Relaxed point defects in HgSnScInS6 (P2/c)

Each is one defect in a periodic cell, named by the atoms that it adds and removes. Nearby atoms may have rearranged, and its site needn't be the most stable one. Unless it was free, the lattice is the bulk crystal's, which may come from another functional.

One interstitial Ag atom (AgHg8In8S48Sc8Sn8), relaxed in r2SCAN+rVV10 with the lattice free:
81
Lattice="10.7826 0 0.0048 -21.5651 -10.7963 -0.0097 -16.1812 0 -16.1331" pbc="T T T"
S -32.256 -8.191 -16.072
S -24.367 -5.296 -16.075
S -29.738 -10.726 -16.045
S -16.11 -2.791 -16.044
Hg -25.581 -9.45 -14.671
Hg -20.252 -4.042 -14.682
S -29.7 -8.218 -13.624
S -16.13 -5.29 -13.625
S -13.546 -2.695 -13.619
S -10.734 0.001 -13.614
In -21.522 -8.221 -13.429
S -24.145 -7.939 -13.357
S -21.689 -5.55 -13.356
In -13.526 -5.27 -13.43
Sc -16.122 -2.694 -13.41
Sc -8.156 -0.01 -13.403
S -7.941 -2.58 -13.345
S -5.547 -0.128 -13.347
Ag -17.527 -6.749 -12.108
S -21.692 -7.939 -10.863
S -13.366 -5.55 -10.859
S -5.549 -2.58 -10.86
S -7.943 -0.128 -10.858
In -24.316 -8.221 -10.791
In -10.746 -5.27 -10.781
Sc -8.151 -2.694 -10.801
Sc -5.334 -0.01 -10.802
S -26.92 -8.218 -10.601
S -18.925 -5.29 -10.59
S -10.726 -2.695 -10.592
S -2.756 0.001 -10.592
Hg -20.257 -9.45 -9.549
Hg -14.803 -4.042 -9.533
S -26.882 -10.726 -8.18
S -24.364 -8.191 -8.153
S -8.162 -2.791 -8.166
S -10.688 -5.296 -8.14
Sn -10.758 -2.673 -8.059
Sn -2.703 -0.001 -8.058
Sn -16.197 -8.131 -8.021
S -18.792 -8.008 -7.985
S -16.282 -5.514 -8.009
Sn -8.095 -5.4 -8.017
S -2.595 -2.604 -7.983
S -0.088 -0.076 -7.96
Hg -12.142 -6.748 -6.557
Hg -6.73 -1.365 -6.558
S -16.244 -8.096 -5.506
S -8.081 -5.46 -5.509
S -10.783 -2.633 -5.535
S -2.637 -0.009 -5.532
S -19.02 -10.646 -5.298
S -21.413 -8.251 -5.296
Sc -18.823 -8.05 -5.336
In -16.278 -5.508 -5.343
S -13.63 -5.249 -5.305
S -5.244 -2.855 -5.296
In -2.587 -2.591 -5.335
Sc -0.056 -0.054 -5.322
S -21.419 -10.646 -2.794
S -19.026 -8.251 -2.796
Sc -10.833 -8.05 -2.751
S -5.244 -5.249 -2.777
S -2.847 -2.855 -2.781
Sc 2.747 -0.054 -2.75
In -13.378 -5.508 -2.744
In -5.505 -2.591 -2.742
S -13.412 -8.096 -2.58
S -10.793 -5.46 -2.573
S 2.692 -2.633 -2.542
S 5.328 -0.009 -2.54
Hg -6.732 -6.748 -1.525
Hg -1.361 -1.365 -1.519
Sn -13.459 -8.131 -0.066
S -10.864 -8.008 -0.101
S -2.592 -5.514 -0.073
Sn -10.779 -5.4 -0.065
S 5.287 -2.604 -0.09
S 2.779 -0.076 -0.113
Sn 2.667 -2.673 -0.019
Sn 5.395 -0.001 -0.015
